Relaxed structures: amorphous SiO2/HfO2 with an oxide layer of 75% Li and 25% Bi

Each slab has the added oxide between SiO2 below and HfO2 above. Learned potentials melted, quenched and relaxed it. DFT then relaxed only its middle, for up to 12 steps.

A slab (Bi2Hf24Li6O102Si24), relaxed in r2SCAN:
158
Lattice="10.5 0 0 0 10.5 0 0 0 28" pbc="T T F"
O 6.88 1.986 5.311
O 9.453 3.037 5.301
O 0.9 5.006 5.405
O 8.8 5.603 5.526
O 7.811 8.13 5.546
O 8.746 0.333 5.684
O 3.539 5.602 5.703
O 6.226 5.941 5.805
Si 8.409 1.913 5.887
Si 9.922 4.499 5.921
O 1.839 7.519 5.915
O 4.389 0.881 5.964
O 4.967 3.49 6.01
Si 7.684 6.596 6.148
Si 5.539 1.998 6.234
Si 2.026 5.938 6.168
O 10.185 8.838 6.234
O 2.057 10.131 6.216
Si 4.941 5.082 6.321
Si 8.664 9.329 6.295
Si 1.22 8.806 6.658
Si 3.386 0.126 7.005
O 8.416 2.32 7.458
O 10.035 4.465 7.55
O 3.985 9.291 7.691
O 5.978 1.661 7.78
O 1.813 5.718 7.769
O 7.998 6.759 7.762
O 8.048 9.364 7.815
O 4.933 5.23 7.925
O 3.024 1.074 8.249
O 1.68 3.224 8.347
O 1.264 8.725 8.28
Si 0.859 4.606 8.464
O 5.887 7.891 8.473
Si 7.259 2.281 8.574
Si 7.469 8.053 8.614
Si 4.512 8.521 8.992
Si 2.764 2.357 9.143
Li 8.99 5.309 9.147
O 6.74 3.726 9.179
Si 5.22 4.41 9.265
O 10.281 0.092 9.389
O 4.135 3.2 9.421
O 3.544 7.263 9.418
Si 0.757 9.339 9.635
O 7.983 1.456 9.829
O 0.185 4.97 9.845
O 7.938 8.038 10.147
O 4.717 9.578 10.119
O 2.132 1.854 10.528
O 5.094 5.442 10.511
Si 9.261 0.712 10.55
Si 3.727 6.455 10.803
O 1.071 8.732 10.99
O 2.631 5.409 11.297
O 10.168 1.723 11.46
O 8.948 9.959 11.522
Li 0.731 4.997 11.623
Si 7.947 8.624 11.721
Li 5.196 10.181 11.664
Si 1.243 1.858 11.888
O 4.019 7.532 11.973
Bi 3.818 3.654 12.29
O 4.352 1.377 12.434
O 6.702 9.287 12.446
O 8.564 7.333 12.499
O 1.611 3.203 12.692
Li 0.896 9.273 12.71
O 1.769 0.563 12.768
O 9.879 4.971 13.114
Si 3.328 0.683 13.449
Si 3.644 8.051 13.444
Si 9.112 6.283 13.643
O 3.904 9.657 13.609
O 1.992 8.035 13.762
Li 8.51 3.742 13.998
O 4.289 4.469 14.079
Li 0.908 4.084 14.346
Bi 6.929 0.193 14.478
O 4.371 7.178 14.527
O 10.153 7.237 14.476
O 8.019 5.674 14.699
O 3.196 1.572 14.763
O 8.128 2.001 14.923
Si 1.175 7.205 14.921
O 1.81 5.718 15.041
O 8.28 9.296 15.104
Hf 3.72 5.545 15.592
O 1.35 3.199 16.366
O 1.309 7.913 16.385
O 4.367 0.044 16.607
Hf 2.986 1.979 16.71
O 6.62 3.834 16.67
O 3.929 3.862 16.723
Hf 7.776 5.553 16.739
O 6.614 7.287 16.724
O 1.758 0.216 16.784
O 7.104 0.325 16.818
Hf 8.01 2.305 16.928
O 3.812 7.202 16.952
Hf 8.052 8.775 17.012
O 9.191 4.104 17.097
Hf 3.09 9.079 17.137
O 9.18 6.952 17.278
O 9.703 1.773 17.904
Hf 0.446 3.631 18.025
O 9.724 9.274 18.039
Hf 0.382 7.394 18.208
Hf 0.486 0.315 18.291
Hf 5.588 0.276 18.256
O 4.368 1.947 18.322
Hf 5.325 3.797 18.303
Hf 5.344 7.167 18.366
O 1.105 5.54 18.476
O 1.694 2.057 18.708
O 6.902 2.086 18.698
O 4.393 5.479 18.744
O 6.946 5.543 18.684
O 1.709 8.972 18.734
O 6.934 9.041 18.719
O 4.39 9.056 18.656
O 0.509 0.283 20.375
O 5.761 0.285 20.378
O 0.508 3.778 20.371
O 5.759 3.783 20.379
O 0.507 7.282 20.371
O 5.759 7.283 20.378
O 3.04 0.282 20.569
O 8.29 0.287 20.573
O 3.039 3.784 20.566
O 8.288 3.785 20.572
O 3.039 7.282 20.571
O 8.289 7.286 20.578
Hf 1.925 2.032 20.852
Hf 7.174 2.036 20.862
Hf 1.926 5.531 20.853
Hf 7.176 5.535 20.863
Hf 1.927 9.033 20.854
Hf 7.177 9.037 20.861
Hf 4.512 0.282 21.961
Hf 9.764 0.285 21.961
Hf 4.51 3.783 21.962
Hf 9.764 3.783 21.959
Hf 4.513 7.282 21.963
Hf 9.766 7.283 21.962
O 0.562 2.034 22.331
O 5.81 2.033 22.338
O 0.562 5.531 22.328
O 5.811 5.534 22.337
O 0.562 9.028 22.33
O 5.81 9.032 22.334
O 3.367 2.035 22.378
O 8.619 2.036 22.386
O 3.367 5.532 22.383
O 8.621 5.534 22.389
O 3.368 9.034 22.384
O 8.62 9.039 22.388

A slab (Bi2Hf24Li6O102Si24), relaxed in r2SCAN:
158
Lattice="10.5 0 0 0 10.5 0 0 0 29" pbc="T T F"
O 8.882 0.385 5.445
O 0.942 1.291 5.539
O 3.593 0.827 5.672
O 0.524 9.231 5.668
O 6.196 0.616 5.758
O 0.556 6.672 5.9
Si 10.387 0.167 6.025
O 7.774 2.646 6.238
O 2.601 3.229 6.181
Si 7.65 1.052 6.291
Si 2.325 1.642 6.282
O 9.667 4.363 6.397
O 2.803 8.039 6.404
Si 1.197 8.036 6.521
O 5.389 7.23 6.587
Si 4.857 0.524 6.656
O 7.023 5.058 6.661
Si 8.195 3.984 7.017
O 4.294 5.002 6.992
Si 0.125 5.529 6.966
Si 5.708 5.776 7.249
Si 4.173 8.086 7.265
Si 2.924 4.26 7.396
O 4.696 9.592 7.357
O 10.269 0.291 7.636
O 1.544 5.079 7.626
O 7.701 0.554 7.843
O 2.305 1.253 7.885
O 4.858 1.587 7.914
O 9.619 6.216 8.06
O 0.794 8.129 8.118
O 8.791 8.791 8.54
Si 8.999 10.402 8.546
O 8.339 3.732 8.614
Si 3.509 1.893 8.791
O 3.242 3.494 8.801
O 5.988 5.991 8.837
O 3.883 7.493 8.759
Si 9.894 7.629 8.796
Si 4.85 6.77 9.833
O 9.093 0.367 10.066
O 10.477 2.826 10.139
Si 9.013 3.518 10.062
O 3.797 1.238 10.228
O 9.87 7.43 10.381
Li 7.333 5.742 10.469
Li 5.091 9.616 10.514
O 9.079 4.993 10.71
O 5.755 7.827 10.723
O 3.919 5.97 10.848
O 7.933 2.587 10.854
O 1.451 0.758 11.102
O 3.37 9.341 11.196
Si 3.002 0.377 11.44
Si 8.512 1.145 11.37
O 1.129 5.76 11.402
Si 10.104 6.139 11.362
Si 0.595 2.059 11.477
O 7.394 0.253 12.06
O 6.47 5.789 12.102
Li 4.592 4.551 12.17
O 9.786 1.535 12.3
O 1.504 3.097 12.275
Bi 2.697 7.167 12.315
Si 5.975 7.293 12.354
O 9.41 6.487 12.769
O 3.491 0.921 12.864
O 6.964 8.385 13.02
O 4.644 7.387 13.245
O 2.99 5.133 13.371
Si 1.745 4.065 13.543
Si 7.271 9.922 13.488
Li 6.785 4.645 13.567
O 5.018 3.225 13.685
O 0.372 4.735 14.013
Si 9.627 5.771 14.234
O 6.072 0.169 14.255
O 8.679 9.887 14.256
Hf 4.547 1.418 14.472
O 8.384 4.828 14.632
O 2.3 3.22 14.818
O 5.89 5.407 15.148
O 1.059 9.1 15.148
Hf 4.119 4.476 15.164
O 10.023 6.918 15.249
Li 5.913 7.368 15.291
Hf 9.577 8.819 15.65
O 3.44 0.078 15.656
O 0.789 0.974 15.887
Si 1.848 10.24 15.957
O 7.72 7.926 16.067
O 7.325 2.545 16.339
O 4.432 2.747 16.272
Bi 0.407 2.924 16.389
Hf 7.296 4.523 16.384
O 3.303 5.788 16.415
O 5.219 7.943 17.167
O 8.982 9.897 17.383
O 6.049 10.394 17.391
O 8.752 5.218 17.473
O 2.091 9.782 17.505
O 5.703 4.77 17.724
Hf 7.673 1.302 17.824
Hf 7.056 8.547 17.759
Hf 4.093 9.735 17.907
O 1.623 2.701 18.05
Hf 4.227 6.291 18.041
O 9.406 2.303 18.127
Hf 4.612 3.011 18.291
Li 1.829 0.823 18.429
O 10.111 7.78 18.717
O 3.738 1.132 18.764
O 3.459 4.546 18.935
O 3.407 8.02 18.882
O 6.542 2.434 19.048
Hf 9.264 6.006 19.15
O 7.219 6.949 19.143
O 7.593 9.979 19.334
Hf 9.665 9.555 19.43
O 0.373 0.601 19.567
Hf 0.342 2.693 19.595
O 0.097 4.648 19.569
O 4.902 9.815 20.103
O 4.852 6.36 20.242
O 4.665 2.907 20.511
O 8.174 4.818 20.726
O 8.279 1.334 20.842
O 8.476 8.276 20.799
Hf 3.817 1.048 20.923
O 2.159 2.736 20.858
Hf 3.766 8.116 20.914
Hf 3.793 4.729 20.958
O 2.455 6.409 20.997
O 2.506 9.865 20.977
Hf 6.713 2.888 21.18
Hf 6.713 6.391 21.18
Hf 6.713 9.889 21.183
O 5.823 1.138 21.805
O 10.299 2.879 21.836
O 5.825 4.639 21.798
O 10.298 6.384 21.839
O 5.823 8.139 21.807
O 10.297 9.883 21.848
Hf 9.237 4.637 22.54
Hf 9.235 8.137 22.548
Hf 9.235 1.137 22.553
O 2.876 1.135 22.726
O 2.878 4.638 22.724
O 2.88 8.137 22.736
Hf 1.549 2.884 22.773
Hf 1.55 6.385 22.775
Hf 1.55 9.882 22.778
O 8.021 2.886 22.899
O 8.019 6.381 22.895
O 8.019 9.883 22.906
O 0.51 1.137 23.622
O 0.51 4.632 23.613
O 0.509 8.131 23.62

A slab (Bi2Hf24Li6O102Si24), relaxed in r2SCAN:
158
Lattice="10.5 0 0 0 10.5 0 0 0 28" pbc="T T F"
O 8.595 2.858 5.363
O 0.786 3.398 5.539
O 10.207 0.818 5.627
O 5.875 2.416 5.684
O 2.65 5.409 5.701
O 3.262 2.797 5.838
O 3.583 8.041 5.911
O 1.741 9.798 5.903
Si 10.053 2.413 5.965
O 4.184 0.282 6.123
Si 2.167 3.931 6.242
Si 7.246 3.088 6.264
O 9.866 8.601 6.321
Si 4.482 1.883 6.368
Si 0.245 10.005 6.437
O 7.181 4.684 6.546
O 5.073 6.066 6.475
Si 3.532 6.531 6.515
O 7.477 7.368 6.513
Si 3.209 9.513 6.498
Si 6.567 6.095 7.05
Si 8.673 8.107 7.345
O 10.048 2.59 7.575
O 7.49 2.323 7.673
O 2.063 4.099 7.877
O 4.572 2.184 7.957
O 2.935 6.519 8.035
O 0.291 10.341 8.027
O 3.147 9.309 8.101
O 8.343 9.506 8.14
Si 8.811 2.454 8.595
O 8.938 7.068 8.614
O 6.499 6.269 8.671
O 5.51 10.204 8.766
Si 2.335 5.307 8.947
Si 9.527 10.202 9.037
Si 5.049 1.224 9.221
Si 4.081 9.567 9.363
O 8.915 1.152 9.51
Si 7.683 6.916 9.645
O 8.593 3.63 9.693
Li 5.377 3.801 9.936
O 3.598 4.844 9.911
O 1.086 5.657 9.884
O 3.741 0.558 10.07
O 5.938 2.013 10.265
O 4.019 8.284 10.279
O 9.935 9.405 10.316
O 7.225 8.252 10.421
O 8.002 5.869 10.817
Li 7.585 1.301 10.905
Si 8.571 4.406 11.117
Si 3.648 5.109 11.535
Si 0.817 5.525 11.511
Li 0.477 8.605 11.54
O 10.064 4.458 11.72
Li 4.593 0.669 11.873
O 4.902 4.134 11.905
Si 7.026 8.91 11.891
O 4.069 6.575 11.968
Si 4.121 8.226 11.985
O 5.433 9.294 11.961
O 2.171 4.689 12.056
O 7.49 3.753 12.173
O 2.742 9.082 12.236
O 7.801 10.362 12.17
O 0.639 6.848 12.313
Si 6.112 4.037 13.019
O 7.326 7.875 13.078
O 1.138 0.367 13.317
Si 2.515 10.079 13.495
O 3.834 0.525 13.685
Si 8.037 0.26 13.796
O 6.097 5.383 13.93
O 4.381 8.022 13.87
O 8.419 1.82 14.1
O 5.663 2.903 14.09
O 9.216 9.878 14.448
O 6.567 10.378 14.374
Hf 6.135 7.354 14.6
Bi 0.868 4.713 14.671
O 2.971 5.2 14.903
O 2.186 9.241 14.873
Hf 5.162 1.074 15.133
O 1.292 2.419 15.119
Hf 0.421 0.231 15.212
Hf 2.961 7.324 15.42
Hf 4.784 4.484 15.71
O 3.813 2.54 15.911
Hf 8.385 2.773 15.94
O 1.046 6.629 15.886
O 4.777 6.549 15.965
Li 8.878 8.677 15.961
O 6.848 4.205 16.235
O 9.91 4.191 16.22
O 7.021 7.994 16.264
O 6.815 1.528 16.439
Si 2.262 2.354 16.422
O 9.713 1.327 16.543
O 0.063 9.355 16.654
O 4.795 0.022 16.85
O 1.986 0.803 16.957
O 2.714 8.025 17.297
O 1.881 3.547 17.445
O 4.673 4.33 17.634
O 9.136 7.319 17.69
Hf 0.583 7.492 17.715
Hf 6.459 0.446 18.108
O 8.465 3.239 18.054
Hf 10.429 3.889 18.231
Hf 6.569 4.022 18.248
Hf 7.303 7.712 18.225
O 8.236 10.005 18.202
Hf 10.093 0.258 18.273
Bi 3.21 9.86 18.256
O 0.661 5.705 18.797
O 6.613 5.921 18.825
O 5.881 9.123 18.85
O 0.379 2.066 18.937
O 5.983 2.181 18.939
Li 3.271 4.12 18.864
O 0.836 9.246 18.929
O 4.532 0.472 20.534
O 9.782 0.478 20.528
O 4.528 3.976 20.531
O 9.777 3.978 20.529
O 4.53 7.476 20.534
O 9.78 7.469 20.531
O 1.808 0.471 20.73
O 7.059 0.472 20.72
O 1.805 3.972 20.734
O 7.055 3.972 20.721
O 1.807 7.466 20.732
O 7.057 7.473 20.722
Hf 0.693 2.221 21.015
Hf 5.941 2.221 21.012
Hf 0.691 5.719 21.021
Hf 5.941 5.722 21.011
Hf 0.695 9.219 21.014
Hf 5.941 9.223 21.015
Hf 3.279 0.47 22.119
Hf 8.529 0.472 22.111
Hf 3.279 3.97 22.12
Hf 8.525 3.971 22.113
Hf 3.279 7.468 22.121
Hf 8.526 7.471 22.113
O 2.13 2.22 22.546
O 4.572 2.221 22.485
O 7.378 2.222 22.538
O 9.82 2.224 22.484
O 4.575 5.722 22.488
O 7.379 5.722 22.537
O 9.82 5.721 22.493
O 2.13 9.218 22.544
O 4.572 9.224 22.491
O 7.38 9.223 22.539
O 9.82 9.225 22.481
O 2.132 5.719 22.552

A slab (Bi2Hf24Li6O102Si24), relaxed in r2SCAN:
158
Lattice="10.5 0 0 0 10.5 0 0 0 28" pbc="T T F"
O 2.804 2.815 5.246
O 8.186 3.61 5.228
O 5.684 2.677 5.394
O 4.209 0.537 5.457
O 9.304 6.249 5.484
O 7.726 0.898 5.612
O 0.268 4.088 5.567
O 0.856 7.983 5.669
Si 4.201 2.12 5.819
Si 7.235 2.443 5.902
Si 9.264 4.665 5.901
O 8.827 8.846 5.91
O 6.186 9.282 5.89
O 3.549 8.567 5.977
Si 1.425 3.113 6.138
Si 9.853 7.605 6.22
Si 4.667 9.713 6.278
Si 7.643 9.903 6.303
O 0.707 1.694 6.532
Si 2.077 8.446 6.652
O 1.689 9.894 7.257
O 4.124 2.274 7.425
O 7.365 2.613 7.524
O 1.978 3.761 7.523
O 8.797 4.752 7.455
Si 0.971 0.713 7.815
O 10.065 7.369 7.847
O 2.145 7.383 7.885
O 4.688 10.034 7.866
O 7.71 10.076 7.914
Si 2.926 2.761 8.392
Si 7.881 3.848 8.442
O 10.11 0.345 8.577
O 1.993 1.491 8.822
Si 0.854 7.152 8.85
O 6.61 4.53 9.147
Si 8.616 10.485 9.187
Si 4.866 10.13 9.479
O 8.956 3.416 9.572
O 3.462 3.559 9.647
O 0.904 5.708 9.574
O 4.932 1.088 10.005
O 6.055 9.089 10.01
O 0.919 8.236 10.092
O 8.892 9.213 10.149
Li 1.892 10.466 10.121
O 7.865 1.041 10.165
O 3.539 9.4 10.267
O 5.917 6.5 10.586
Si 6.417 4.989 10.691
Si 1.084 5.316 11.145
Si 9.077 3.703 11.158
Si 3.647 3.804 11.215
Si 6.123 7.983 11.187
O 0.086 4.126 11.503
O 5.21 4.22 11.485
O 7.838 4.761 11.459
O 2.619 5.009 11.549
O 1.388 0.667 11.654
Si 0.861 8.059 11.733
Si 8.702 9.089 11.745
Li 4.932 1.381 11.768
Si 7.725 1.361 11.804
Si 3.616 9.185 11.899
O 7.554 7.956 11.976
O 8.93 2.404 12.063
O 0.627 6.526 12.083
O 3.332 2.538 12.167
O 4.932 8.3 12.275
O 2.265 8.461 12.387
O 10.123 8.804 12.402
O 6.439 1.932 12.509
O 8.133 10.418 12.47
O 3.757 0.097 12.699
Si 2.468 1.186 12.662
Li 5.676 3.658 13.48
O 2.095 1.413 14.213
O 3.799 4.19 14.656
O 6.513 4.612 14.931
Bi 7.478 9.929 14.913
Bi 1.885 3.428 14.957
O 8.716 8.252 15.103
O 8.619 1.161 15.172
Li 7.396 2.854 15.29
Li 7.298 6.434 15.259
Li 1.543 10.362 15.417
Hf 5.009 4.789 16.133
O 5.671 6.806 16.478
O 5.441 2.681 16.65
O 2.718 2.554 16.693
O 0.161 3.034 16.735
O 0.14 9.966 16.684
O 0.22 6.288 16.788
O 3.111 6.472 16.832
O 2.878 9.89 16.787
O 5.406 9.94 16.781
O 8.226 6.299 16.919
O 8.17 3.039 16.989
Hf 9.47 8.075 17.045
O 8.107 9.908 17.011
Hf 9.39 1.211 17.115
Hf 4.22 1.122 17.237
Hf 4.205 8.156 17.217
Hf 9.481 4.682 17.373
O 5.71 4.733 18.145
Hf 1.697 6.332 18.31
Hf 1.483 9.906 18.348
Hf 1.582 2.947 18.418
Hf 6.722 2.94 18.389
Hf 6.808 6.457 18.367
O 0.42 1.184 18.545
O 0.474 8.145 18.476
Hf 6.736 9.914 18.466
O 5.616 1.163 18.696
O 5.616 8.153 18.675
O 2.957 1.158 18.837
O 8.154 1.179 18.807
O 0.371 4.642 18.756
O 2.849 4.586 18.835
O 8.199 8.13 18.78
O 2.953 8.173 18.83
O 8.127 4.688 18.918
O 1.758 2.898 20.506
O 7.009 2.906 20.509
O 1.763 6.404 20.505
O 7.011 6.403 20.51
O 1.761 9.91 20.509
O 7.012 9.903 20.509
O 4.287 2.901 20.703
O 9.537 2.904 20.705
O 4.289 6.404 20.706
O 9.539 6.402 20.699
O 4.291 9.904 20.7
O 9.539 9.903 20.707
Hf 3.172 1.152 20.993
Hf 8.425 1.153 20.993
Hf 3.176 4.652 20.988
Hf 8.423 4.653 20.993
Hf 3.177 8.155 20.99
Hf 8.425 8.152 20.993
Hf 0.51 2.902 22.092
Hf 5.758 2.902 22.093
Hf 0.511 6.401 22.088
Hf 5.761 6.402 22.096
Hf 0.511 9.903 22.094
Hf 5.76 9.903 22.093
O 1.803 1.154 22.468
O 4.611 1.152 22.519
O 7.052 1.155 22.464
O 9.862 1.153 22.52
O 1.805 4.652 22.459
O 4.613 4.653 22.517
O 7.054 4.654 22.468
O 9.864 4.655 22.518
O 1.805 8.155 22.46
O 4.614 8.156 22.521
O 7.055 8.153 22.466
O 9.864 8.15 22.519

A slab (Bi2Hf24Li6O102Si24), relaxed in r2SCAN:
158
Lattice="10.5 0 0 0 10.5 0 0 0 28" pbc="T T F"
O 7.322 1.73 5.242
O 6.641 9.567 5.322
O 9.236 10.458 5.351
O 7.495 7.1 5.508
O 0.609 8.67 5.467
O 7.77 4.581 5.56
O 1.306 0.767 5.711
Si 7.697 0.242 5.795
O 10.034 6.24 5.774
O 4.83 7.526 5.91
O 2.22 6.694 5.968
Si 0.179 10.134 6.006
Si 7.357 3.101 6.149
Si 6.352 8.117 6.054
O 3.028 2.708 6.181
Si 8.454 5.959 6.15
O 4.219 4.967 6.27
Si 0.727 7.261 6.268
Si 3.73 6.478 6.535
O 5.844 3.1 6.766
Si 1.938 1.7 6.883
Si 4.263 3.494 6.937
O 8.655 2.882 7.078
O 7.672 0.173 7.429
O 6.643 8.289 7.637
O 0.143 10.117 7.636
O 0.671 2.4 7.684
O 8.443 6.073 7.784
O 0.541 7.594 7.869
O 2.887 0.908 7.969
O 3.634 6.554 8.132
Si 9.725 2.888 8.265
Si 7.491 9.409 8.438
O 3.903 3.24 8.53
Si 0.024 8.908 8.717
O 10.012 4.357 8.9
O 8.929 8.981 9.016
Si 9.083 5.662 9.192
Li 5.178 0.792 9.296
Si 2.278 0.261 9.45
O 8.892 2.101 9.485
O 1.291 9.417 9.626
O 6.569 9.941 9.639
Si 3.962 6.404 9.71
O 4.928 5.117 9.867
O 6.194 2.607 9.965
Si 4.74 3.511 9.968
O 7.799 5.161 10.013
O 9.736 6.876 10.064
O 3.705 10.232 10.118
O 4.704 7.771 10.198
O 1.583 1.4 10.29
Si 7.719 2.24 10.635
O 2.666 6.259 10.71
Si 4.212 9.018 11.12
O 3.902 2.956 11.212
Si 6.99 9.809 11.248
O 7.599 0.814 11.456
O 7.907 8.515 11.454
Si 7.823 4.955 11.618
Si 9.275 7.523 11.579
O 8.183 3.354 11.738
Bi 1.837 2.807 11.896
O 5.508 9.621 11.903
O 6.321 5.151 12.075
O 2.99 8.493 12.077
O 10.422 8.386 12.161
O 8.789 6.085 12.267
Si 2.74 6.835 12.271
Li 1.088 9.75 12.408
O 4.145 6.295 12.837
O 1.558 1.196 13.213
Si 5.621 5.897 13.306
O 1.61 6.348 13.279
O 6.408 7.222 13.72
O 2.344 3.608 14.176
O 5.612 4.785 14.442
O 5.852 2.008 15.04
Hf 1.298 5.329 15.038
O 5.093 9.767 15
O 7.87 9.878 14.996
Li 7.753 1.545 15.054
Hf 1.365 1.852 15.171
O 9.882 5.039 15.152
Hf 6.623 8.391 15.239
O 9.903 1.516 15.305
Hf 4.322 3.61 15.264
O 3.514 1.614 15.506
Si 4.944 0.768 15.58
O 3.281 5.442 15.76
O 8.097 7.328 16.43
Bi 9.406 10.098 16.422
O 1.241 3.584 16.523
O 1.438 0.423 16.622
O 0.668 6.733 16.63
Li 9.3 2.544 16.884
Hf 9.265 5.765 16.939
O 5.609 7.59 16.852
O 5.029 4.041 17.128
O 8.187 3.981 17.131
O 5.166 0.513 17.195
O 8.121 1.101 17.254
Hf 4.159 6.175 17.394
Li 4.454 9.157 17.467
O 3.106 7.897 17.686
Li 4.484 2.219 17.928
O 8.045 9.262 18.319
Hf 6.727 4.166 18.43
Hf 1.407 7.326 18.447
Hf 6.74 0.378 18.509
Hf 1.5 0.69 18.547
Hf 1.575 3.857 18.497
Hf 6.984 7.6 18.461
O 2.795 2.223 18.6
O 2.707 5.52 18.588
O 8 5.896 18.66
O 0.217 2.17 18.91
O 0.177 5.562 18.863
O 5.51 5.837 18.942
O 0.671 9.217 18.904
O 6.005 2.287 19.006
O 5.585 9.177 19.034
O 1.536 0.461 20.636
O 6.785 0.461 20.625
O 1.535 3.959 20.632
O 6.783 3.964 20.625
O 1.536 7.465 20.631
O 6.784 7.46 20.623
O 4.257 0.465 20.818
O 9.51 0.462 20.826
O 4.254 3.962 20.817
O 9.508 3.963 20.825
O 4.258 7.463 20.825
O 9.507 7.465 20.82
Hf 0.125 2.213 21.117
Hf 5.374 2.214 21.105
Hf 0.121 5.715 21.111
Hf 5.371 5.712 21.107
Hf 0.126 9.212 21.116
Hf 5.374 9.214 21.105
Hf 2.792 0.461 22.217
Hf 8.037 0.461 22.211
Hf 2.787 3.961 22.215
Hf 8.035 3.962 22.212
Hf 2.787 7.462 22.216
Hf 8.034 7.462 22.21
O 1.493 2.213 22.593
O 3.937 2.212 22.634
O 6.741 2.215 22.578
O 9.182 2.212 22.638
O 1.49 5.716 22.583
O 3.932 5.708 22.636
O 6.737 5.713 22.582
O 9.18 5.715 22.635
O 1.496 9.211 22.591
O 3.938 9.215 22.634
O 6.742 9.213 22.579
O 9.184 9.21 22.638

A slab (Bi2Hf24Li6O102Si24), relaxed in r2SCAN:
158
Lattice="10.5 0 0 0 10.5 0 0 0 28" pbc="T T F"
O 2.17 0.05 5.311
O 4.675 0.869 5.337
O 9.89 1.242 5.271
O 7.197 1.579 5.513
O 4.207 8.718 5.673
O 5.341 3.475 5.792
Si 3.661 10.243 5.941
Si 0.76 0.581 5.964
Si 5.706 1.906 6.056
O 4.379 6.017 6.05
O 2.787 3.875 6.153
Si 8.631 1.666 6.264
Si 4.265 4.461 6.505
Si 4.683 7.5 6.663
O 0.191 9.733 6.67
O 0.354 4.46 6.821
O 1.183 1.843 6.889
O 8.65 3.185 6.853
O 6.298 7.531 6.925
Si 1.56 3.396 7.1
O 8.454 5.859 7.228
O 8.646 0.603 7.506
Si 9.352 4.511 7.457
O 3.704 10.429 7.566
O 5.608 1.663 7.673
Si 7.62 7.162 7.812
O 8.622 8.437 7.809
Si 9.533 9.768 7.813
O 3.813 7.754 8.019
O 4.452 4.374 8.13
Si 4.726 0.668 8.596
O 2.054 3.38 8.646
O 9.582 4.357 9.053
Si 3.582 3.434 9.169
O 7.242 6.642 9.328
O 10.132 9.756 9.293
O 3.945 1.872 9.431
Si 3.386 7.984 9.575
O 2.076 8.92 9.598
O 5.714 10.474 9.632
O 1.019 5.706 10.178
O 3.351 6.531 10.224
Si 0.871 9.752 10.343
Si 10.228 4.776 10.467
O 3.32 4.058 10.636
O 4.448 8.617 10.615
O 1.083 0.737 10.83
Si 7.437 5.922 10.775
O 6.765 4.406 10.902
Si 2.452 5.44 10.938
Li 2.01 2.257 11.001
Si 5.221 9.926 11.09
O 9.004 5.636 11.198
O 0.309 3.595 11.399
Li 10.005 1.783 11.714
O 0.515 8.844 11.698
O 4.259 0.489 11.817
O 7.74 1.983 11.766
O 6.692 6.853 11.843
Si 6.803 3.201 11.975
O 6.541 9.515 11.971
O 2.192 5.453 12.51
Li 7.798 0.327 12.82
Si 6.538 8.09 12.871
O 2.553 2.257 12.958
Si 3.305 0.842 13.133
Si 0.669 9.61 13.136
O 9.996 0.22 13.319
O 5.917 3.362 13.256
Li 0.913 6.809 13.313
O 2.19 10.158 13.316
Hf 1.189 3.885 13.459
Li 9.041 4.735 13.623
O 9.913 2.884 13.651
O 5.13 8.175 13.665
O 7.751 8.138 13.915
O 0.152 5.393 14.155
O 0.528 8.458 14.295
O 4.339 0.608 14.367
O 7.494 5.366 14.396
O 4.226 5.426 14.775
O 7.703 0.81 14.855
Hf 9.611 1.475 14.904
Hf 5.867 4.334 15.098
Hf 4.82 9.383 15.228
O 1.735 3.571 15.477
Hf 7.795 6.947 15.592
O 0.613 0.661 16.002
Li 0.011 5.194 16.007
Si 6.962 1.222 16.248
O 6.765 2.787 16.217
Hf 2.97 5.048 16.206
O 9.802 2.962 16.428
O 6.253 8.15 16.4
Bi 0.548 8.907 16.386
O 8.794 8.903 16.497
O 3.387 9.254 16.489
O 5.821 0.089 16.609
O 4.432 3.638 16.573
O 6.495 5.639 16.649
O 9.246 6.288 16.831
O 1.46 6.399 16.806
Hf 1.171 2.331 17.218
O 7.937 0.827 17.538
O 3.805 6.41 17.652
Hf 7.325 9.297 17.748
O 2.78 1.292 17.893
O 2.29 3.938 18.076
Hf 5.704 6.52 18.196
Bi 8.663 3.009 18.279
Hf 3.808 10.065 18.334
Hf 4.097 2.99 18.41
Si 9.289 6.57 18.49
O 7.768 7.356 18.512
O 10.432 1.833 18.748
Hf 2.058 6.82 18.662
O 10.463 7.711 18.778
O 5.393 8.595 18.819
O 2.426 8.668 18.809
O 5.076 1.268 18.927
O 9.923 5.054 18.891
O 5.296 4.689 18.972
O 3.804 3.082 20.537
O 9.055 3.076 20.533
O 3.796 6.591 20.541
O 9.048 6.586 20.534
O 3.794 10.089 20.538
O 9.045 10.086 20.532
O 1.082 3.083 20.726
O 6.331 3.084 20.725
O 1.075 6.585 20.733
O 6.323 6.586 20.735
O 1.072 10.087 20.732
O 6.322 10.085 20.734
Hf 5.21 1.336 21.021
Hf 10.46 1.335 21.018
Hf 5.214 4.833 21.022
Hf 10.465 4.831 21.017
Hf 5.208 8.337 21.026
Hf 10.459 8.336 21.018
Hf 2.547 3.083 22.12
Hf 7.799 3.081 22.117
Hf 2.545 6.586 22.123
Hf 7.798 6.583 22.119
Hf 2.543 10.087 22.122
Hf 7.795 10.084 22.119
O 1.396 1.339 22.547
O 3.838 1.336 22.495
O 6.648 1.337 22.546
O 9.088 1.33 22.491
O 1.402 4.833 22.546
O 3.842 4.835 22.491
O 6.654 4.832 22.546
O 9.093 4.83 22.485
O 1.396 8.336 22.546
O 3.837 8.341 22.498
O 6.649 8.335 22.549
O 9.089 8.336 22.489
